Relaxed crystal structures

In6S7 (P21/m), relaxed in HSE06:
{"group": "P2_1/m", "cell": {"a": 9.169, "b": 3.908, "c": 17.463, "beta": 102.15}, "sites": [["In", "2e", 0.0238, 0.25, 0.1022], ["In", "2e", 0.0762, 0.25, 0.6252], ["In", "2e", 0.3279, 0.25, 0.9687], ["In", "2e", 0.4796, 0.25, 0.7778], ["In", "2e", 0.6437, 0.25, 0.453], ["In", "2e", 0.819, 0.25, 0.6859], ["S", "2e", 0.1158, 0.25, 0.8509], ["S", "2e", 0.169, 0.25, 0.499], ["S", "2e", 0.233, 0.25, 0.2301], ["S", "2e", 0.5364, 0.25, 0.0883], ["S", "2e", 0.5602, 0.25, 0.589], ["S", "2e", 0.7472, 0.25, 0.3242], ["S", "2e", 0.8319, 0.25, 0.9671]]}

InAlS2 (I4/mcm), relaxed in HSE06:
{"group": "I4/mcm", "cell": {"a": 7.889, "c": 6.033}, "sites": [["In", "4a", 0, 0, 0.25], ["Al", "4b", 0, 0.5, 0.25], ["S", "8h", 0.1523, 0.6523, 0]]}

In3TaS4 (I-43m), relaxed in HSE06:
{"group": "I-43m", "cell": {"a": 7.684}, "sites": [["In", "6b", 0, 0.5, 0.5], ["Ta", "2a", 0, 0, 0], ["S", "8c", 0.1705, 0.1705, 0.1705]]}

YInS2 (R-3m), relaxed in HSE06:
{"group": "R-3m", "cell": {"a": 3.988, "c": 22.492}, "sites": [["Y", "3a", 0, 0, 0], ["In", "3b", 0, 0, 0.5], ["S", "6c", 0, 0, 0.2667]]}

LaInS2 (R-3m), relaxed in HSE06:
{"group": "R-3m", "cell": {"a": 4.245, "c": 22.355}, "sites": [["La", "3a", 0, 0, 0], ["In", "3b", 0, 0, 0.5], ["S", "6c", 0, 0, 0.2642]]}

SmInS2 (R-3m), relaxed in HSE06:
{"group": "R-3m", "cell": {"a": 4.076, "c": 22.517}, "sites": [["Sm", "3a", 0, 0, 0], ["In", "3b", 0, 0, 0.5], ["S", "6c", 0, 0, 0.2652]]}

InS (Pnnm), relaxed in HSE06:
{"group": "Pnnm", "cell": {"a": 4.89, "b": 10.566, "c": 3.954}, "sites": [["In", "4g", 0.1225, 0.12, 0], ["S", "4g", 0.9385, 0.3425, 0]]}

InSe (Pnnm), relaxed in HSE06:
{"group": "Pnnm", "cell": {"a": 4.987, "b": 10.948, "c": 4.134}, "sites": [["In", "4g", 0.1158, 0.1177, 0], ["Se", "4g", 0.9473, 0.3461, 0]]}

TlInS2 (C2/c), relaxed in HSE06:
{"group": "C2/c", "cell": {"a": 11.14, "b": 11.072, "c": 15.503, "beta": 100.03}, "sites": [["Tl", "8f", 0.4384, 0.2157, 0.1147], ["Tl", "8f", 0.2438, 0.0877, 0.6149], ["In", "8f", 0.4006, 0.1859, 0.8421], ["In", "8f", 0.1476, 0.0643, 0.3429], ["S", "4e", 0, 0.9336, 0.25], ["S", "4e", 0, 0.4524, 0.25], ["S", "8f", 0.22, 0.4213, 0.0622], ["S", "8f", 0.2565, 0.1899, 0.2502], ["S", "8f", 0.4363, 0.2939, 0.56]]}

TlIn2AlS4 (C2/c), relaxed in HSE06:
{"group": "C2/c", "cell": {"a": 10.608, "b": 10.858, "c": 15.613, "beta": 96.79}, "sites": [["In", "8f", 0.4272, 0.2094, 0.1062], ["Tl", "8f", 0.2466, 0.1023, 0.6199], ["Al", "8f", 0.4014, 0.2045, 0.8384], ["In", "8f", 0.1439, 0.0479, 0.3375], ["S", "4e", 0, 0.907, 0.25], ["S", "4e", 0, 0.4191, 0.25], ["S", "8f", 0.2145, 0.4043, 0.074], ["S", "8f", 0.2488, 0.1804, 0.239], ["S", "8f", 0.4571, 0.3087, 0.5696]]}

TlInS2 (R-3m), relaxed in HSE06:
{"group": "R-3m", "cell": {"a": 3.873, "c": 22.406}, "sites": [["In", "3a", 0, 0, 0], ["Tl", "3b", 0, 0, 0.5], ["S", "6c", 0, 0, 0.2697]]}
